Relaxed structures: P63/mmc Mg(0001) on Cmcm FeAl6(001)

8 cells of Mg(0001) on 3 of FeAl6(001), with [11-20] along [010]; the film is strained by +1.7% and +1.6% in the plane and −0.7% along its normal. The learned potential PET-MAD placed the film on the substrate, for up to three pairs of terminations. DFT then relaxed up to 6 Å on each side of the interface, with the rest of the substrate held and the rest of the film rigid, and the same atoms of each slab alone.

The interface (Al54Fe9Mg40), relaxed in r2SCAN+rVV10:
103
Lattice="-4.1867 4.8275 0 -6.2563 -9.655 0 0 0 38.4" pbc="T T F"
Al -6.83 -5.661 7.128
Al -6.14 -0.834 7.128
Al -1.264 -0.834 7.128
Al -9.455 -4.407 7.23
Al -4.579 -4.407 7.23
Al -3.889 0.421 7.23
Al -7.181 -3.116 7.85
Al -2.304 -3.116 7.85
Al -1.614 1.711 7.85
Al -5.471 -7.161 9.155
Al -4.781 -2.334 9.155
Al -4.091 2.494 9.155
Fe -5.82 -4.672 9.373
Fe -5.13 0.156 9.373
Fe -0.253 0.156 9.373
Al -8.297 -5.405 9.489
Al -7.607 -0.578 9.489
Al -2.731 -0.578 9.489
Al -7.14 -3.127 10.56
Al -2.264 -3.127 10.56
Al -1.574 1.7 10.56
Al -6.522 -5.72 11.493
Al -9.568 -3.919 11.501
Al -4.691 -3.919 11.501
Al -5.832 -0.893 11.493
Al -0.956 -0.893 11.493
Al -4.001 0.909 11.501
Al -8.276 -1.703 12.35
Al -3.4 -1.703 12.35
Al -2.71 3.125 12.35
Al -6.464 -7.37 13.663
Fe -5.407 -5.012 13.663
Al -7.799 -4.299 13.663
Al -2.923 -4.299 13.663
Al -5.774 -2.542 13.663
Fe -4.717 -0.184 13.663
Al -2.233 0.528 13.663
Al -5.084 2.285 13.663
Fe -4.027 4.643 13.663
Al -8.281 -1.703 14.982
Al -3.412 -1.726 14.967
Al -2.746 3.122 14.984
Al -6.57 -5.629 15.828
Al -9.446 -3.99 15.8
Al -1.039 -0.797 15.826
Al -4.564 -3.99 15.875
Al -5.871 -0.816 15.861
Al -3.879 0.812 15.855
Al -7.733 -7.911 16.645
Al -7.005 -3.1 16.687
Al -2.164 -3.096 16.705
Fe -6.405 -9.424 17.836
Al -5.28 -7.124 17.91
Al -3.98 2.597 17.927
Al -8.228 -5.253 18.048
Fe -5.723 -4.65 17.969
Fe -5.02 0.233 17.985
Al -4.652 -2.238 18.1
Al -7.496 -0.493 18.123
Al -2.585 -0.426 18.207
Al -7.577 -7.765 19.214
Al -7.001 -3.076 19.298
Al -2.195 -3.073 19.303
Mg -4.141 4.247 20.378
Mg -4.005 1.179 20.485
Mg -4.552 -4.026 20.636
Mg -6.067 -0.916 20.792
Mg -4.943 -7.237 20.942
Mg -7.325 -5.264 20.983
Mg -2.861 -1.36 21.277
Mg -1.506 1.556 21.802
Mg -5.874 -3.537 23.445
Mg -9.052 -4.245 23.48
Mg -7.907 -1.173 23.525
Mg -3.76 2.389 23.509
Mg -2.688 -3.191 23.589
Mg -4.725 -0.631 23.575
Mg -6.738 -6.471 23.797
Mg -1.641 -0.255 23.85
Mg -5.11 -7.269 26.179
Mg -7.203 -4.855 26.179
Mg -4.069 -4.252 26.179
Mg -6.162 -1.838 26.179
Mg -3.028 -1.234 26.179
Mg -5.122 1.179 26.179
Mg -1.988 1.783 26.179
Mg -4.081 4.196 26.179
Mg -6.851 -6.666 28.757
Mg -8.944 -4.252 28.757
Mg -5.81 -3.649 28.757
Mg -2.676 -3.045 28.757
Mg -7.904 -1.235 28.757
Mg -4.77 -0.632 28.757
Mg -1.636 -0.028 28.757
Mg -3.729 2.386 28.757
Mg -5.11 -7.27 31.352
Mg -7.204 -4.856 31.352
Mg -4.07 -4.252 31.352
Mg -6.163 -1.839 31.352
Mg -3.029 -1.235 31.352
Mg -5.122 1.179 31.352
Mg -1.988 1.782 31.352
Mg -4.081 4.196 31.352

The strained slab of P63/mmc Mg(0001) alone (Mg40), relaxed in r2SCAN+rVV10:
40
Lattice="-4.1867 4.8275 0 -6.2563 -9.655 0 0 0 24" pbc="T T F"
Mg -5.116 -7.26 6.832
Mg -7.208 -4.847 6.832
Mg -4.072 -4.244 6.829
Mg -6.165 -1.83 6.832
Mg -3.032 -1.23 6.832
Mg -5.124 1.185 6.83
Mg -1.993 1.79 6.832
Mg -4.086 4.204 6.83
Mg -6.855 -6.655 9.427
Mg -8.946 -4.241 9.424
Mg -5.811 -3.64 9.424
Mg -2.679 -3.038 9.423
Mg -7.904 -1.224 9.424
Mg -4.77 -0.622 9.424
Mg -1.638 -0.018 9.425
Mg -3.734 2.396 9.423
Mg -5.112 -7.263 11.998
Mg -7.206 -4.849 11.998
Mg -4.072 -4.245 11.998
Mg -6.165 -1.832 11.998
Mg -3.031 -1.228 11.998
Mg -5.124 1.186 11.998
Mg -1.99 1.789 11.998
Mg -4.083 4.203 11.998
Mg -6.854 -6.66 14.576
Mg -8.947 -4.246 14.576
Mg -5.813 -3.642 14.576
Mg -2.679 -3.039 14.576
Mg -7.906 -1.229 14.576
Mg -4.772 -0.625 14.576
Mg -1.638 -0.022 14.576
Mg -3.732 2.392 14.576
Mg -5.113 -7.263 17.171
Mg -7.206 -4.85 17.171
Mg -4.072 -4.246 17.171
Mg -6.165 -1.832 17.171
Mg -3.031 -1.229 17.171
Mg -5.125 1.185 17.171
Mg -1.991 1.788 17.171
Mg -4.084 4.202 17.171

The interface (Al54Fe9Mg40), relaxed in r2SCAN+rVV10:
103
Lattice="-4.1867 4.8275 0 -6.2563 -9.655 0 0 0 38.4" pbc="T T F"
Al -7.025 -3.151 6.931
Al -2.149 -3.151 6.931
Al -1.459 1.676 6.931
Al -5.341 -7.141 8.107
Al -8.189 -5.384 8.114
Al -4.651 -2.313 8.107
Al -7.499 -0.556 8.114
Al -2.622 -0.556 8.114
Al -3.961 2.514 8.107
Fe -5.736 -4.632 8.317
Fe -5.046 0.196 8.317
Fe -0.169 0.196 8.317
Al -7.043 -3.126 9.55
Al -2.166 -3.126 9.55
Al -1.477 1.701 9.55
Al -6.552 -5.668 10.364
Al -9.474 -3.97 10.364
Al -4.597 -3.97 10.364
Al -5.862 -0.841 10.364
Al -0.985 -0.841 10.364
Al -3.907 0.858 10.364
Al -8.289 -1.688 11.21
Al -3.413 -1.688 11.21
Al -2.723 3.139 11.21
Al -6.464 -7.37 12.527
Fe -5.407 -5.012 12.527
Al -7.799 -4.299 12.527
Al -2.923 -4.299 12.527
Al -5.774 -2.542 12.527
Fe -4.717 -0.184 12.527
Al -2.233 0.528 12.527
Al -5.084 2.285 12.527
Fe -4.027 4.643 12.527
Al -8.276 -1.703 13.84
Al -3.4 -1.703 13.84
Al -2.71 3.125 13.84
Al -6.524 -5.704 14.699
Al -9.501 -3.955 14.706
Al -4.58 -3.996 14.691
Al -0.967 -0.866 14.71
Al -5.899 -0.799 14.701
Al -3.944 0.896 14.706
Al -7.066 -3.123 15.576
Al -1.516 1.714 15.645
Al -2.216 -3.079 15.681
Al -4.714 -2.264 16.741
Al -8.181 -5.388 16.762
Fe -5.728 -4.634 16.837
Al -2.685 -0.513 16.761
Al -5.396 -7.173 16.937
Al -7.548 -0.52 16.928
Fe -0.186 0.148 16.878
Fe -5.066 0.191 16.876
Al -4.002 2.53 16.976
Al -7.231 -3.113 18.255
Al -7.702 -7.837 18.359
Al -2.174 -3.174 18.391
Al -4.68 -3.685 18.945
Al -6.403 -5.652 18.987
Al -9.346 -4.583 19.018
Al -5.786 -1.021 18.982
Al -1.334 -0.767 18.99
Al -3.805 0.741 19.007
Mg -3.337 -1.974 20.936
Mg -6.434 -2.701 21.205
Mg -5.523 -7.836 21.276
Mg -4.303 -5.092 21.29
Mg -2.2 0.938 21.303
Mg -4.307 3.306 21.324
Mg -7.679 -5.563 21.413
Mg -5.412 0.415 21.388
Mg -7.19 -7.457 23.847
Mg -6.123 -4.465 23.836
Mg -3.005 -3.827 23.802
Mg -8.2 -2.051 23.798
Mg -5.066 -1.461 23.791
Mg -1.976 -0.87 23.785
Mg -9.328 -5.013 23.868
Mg -4.025 1.569 23.863
Mg -5.439 -8.071 26.367
Mg -7.532 -5.657 26.367
Mg -4.398 -5.054 26.367
Mg -6.491 -2.64 26.367
Mg -3.357 -2.037 26.367
Mg -5.45 0.377 26.367
Mg -2.316 0.981 26.367
Mg -4.41 3.394 26.367
Mg -7.18 -7.468 28.945
Mg -9.273 -5.054 28.945
Mg -6.139 -4.451 28.945
Mg -3.005 -3.847 28.945
Mg -8.232 -2.037 28.945
Mg -5.098 -1.434 28.945
Mg -1.964 -0.83 28.945
Mg -4.058 1.583 28.945
Mg -5.439 -8.072 31.54
Mg -7.532 -5.658 31.54
Mg -4.398 -5.054 31.54
Mg -6.492 -2.641 31.54
Mg -3.357 -2.037 31.54
Mg -5.451 0.377 31.54
Mg -2.317 0.98 31.54
Mg -4.41 3.394 31.54

The interface (Al54Fe9Mg40), relaxed in r2SCAN+rVV10:
103
Lattice="-4.1867 4.8275 0 -6.2563 -9.655 0 0 0 38.4" pbc="T T F"
Al -5.506 -7.114 7.289
Al -8.192 -5.204 7.288
Al -4.816 -2.287 7.289
Al -7.502 -0.377 7.288
Al -2.626 -0.377 7.288
Al -4.126 2.541 7.289
Fe -5.702 -4.671 7.543
Fe -5.012 0.156 7.543
Fe -0.136 0.156 7.543
Al -7.806 -7.865 8.398
Al -7.116 -3.037 8.398
Al -2.239 -3.037 8.398
Al -6.577 -5.621 9.534
Al -9.517 -3.941 9.534
Al -4.641 -3.941 9.534
Al -5.887 -0.793 9.534
Al -1.01 -0.793 9.534
Al -3.951 0.887 9.534
Al -8.287 -1.692 10.308
Al -3.41 -1.692 10.308
Al -2.72 3.136 10.308
Al -6.472 -7.362 11.669
Fe -5.409 -5.011 11.703
Al -7.81 -4.289 11.669
Al -2.933 -4.289 11.669
Al -5.782 -2.534 11.669
Fe -4.719 -0.183 11.703
Al -2.244 0.539 11.669
Al -5.092 2.293 11.669
Fe -4.029 4.644 11.703
Al -8.276 -1.703 12.973
Al -3.4 -1.703 12.973
Al -2.71 3.125 12.973
Al -9.46 -3.979 13.844
Al -5.856 -0.84 13.822
Al -1.016 -0.786 13.835
Al -3.897 0.835 13.834
Al -6.547 -5.664 13.866
Al -4.598 -3.972 13.861
Al -7.034 -3.133 14.696
Al -2.197 -3.071 14.718
Al -7.766 -7.897 14.766
Al -7.493 -0.524 15.916
Al -3.992 2.572 15.877
Fe -6.424 -9.417 16.005
Al -5.383 -7.121 15.983
Al -8.214 -5.33 16.029
Al -4.691 -2.239 15.985
Fe -5.091 0.232 15.979
Fe -5.709 -4.635 16.143
Al -2.662 -0.463 16.068
Al -7.123 -2.993 17.288
Al -7.666 -7.914 17.428
Al -2.331 -3.158 17.351
Al -0.817 -0.96 18.036
Al -4.007 1.005 18.075
Al -4.46 -5.959 18.319
Al -9.37 -3.94 18.326
Al -5.853 -0.867 18.255
Al -6.956 -5.352 18.459
Al -4.805 -3.374 18.521
Al -3.14 -1.31 19.006
Al -2.83 2.971 19.172
Mg -6.649 0.769 20.531
Mg -6.638 -7.648 20.581
Mg -7.517 -2.347 20.611
Mg -5.484 -4.814 20.943
Mg -1.104 -1.217 20.963
Mg -3.437 0.983 21.005
Mg -8.595 -5.014 21.166
Mg -4.638 -1.841 21.15
Mg -5.182 -6.668 23.376
Mg -5.195 1.804 23.447
Mg -6.263 -9.585 23.519
Mg -8.317 -7.172 23.455
Mg -7.172 -4.126 23.543
Mg -4.093 -3.621 23.513
Mg -6.285 -1.134 23.467
Mg -3.072 -0.598 23.549
Mg -6.557 -7.801 26.039
Mg -8.651 -5.388 26.039
Mg -5.517 -4.784 26.039
Mg -7.61 -2.371 26.039
Mg -4.476 -1.767 26.039
Mg -1.342 -1.164 26.039
Mg -6.569 0.647 26.039
Mg -3.435 1.25 26.039
Mg -8.299 -7.199 28.617
Mg -5.165 -6.595 28.617
Mg -10.392 -4.785 28.617
Mg -7.258 -4.182 28.617
Mg -4.124 -3.578 28.617
Mg -6.217 -1.164 28.617
Mg -3.083 -0.561 28.617
Mg -5.176 1.853 28.617
Mg -6.558 -7.802 31.212
Mg -8.651 -5.388 31.212
Mg -5.517 -4.785 31.212
Mg -7.61 -2.371 31.212
Mg -4.476 -1.768 31.212
Mg -1.342 -1.164 31.212
Mg -6.569 0.646 31.212
Mg -3.436 1.249 31.212
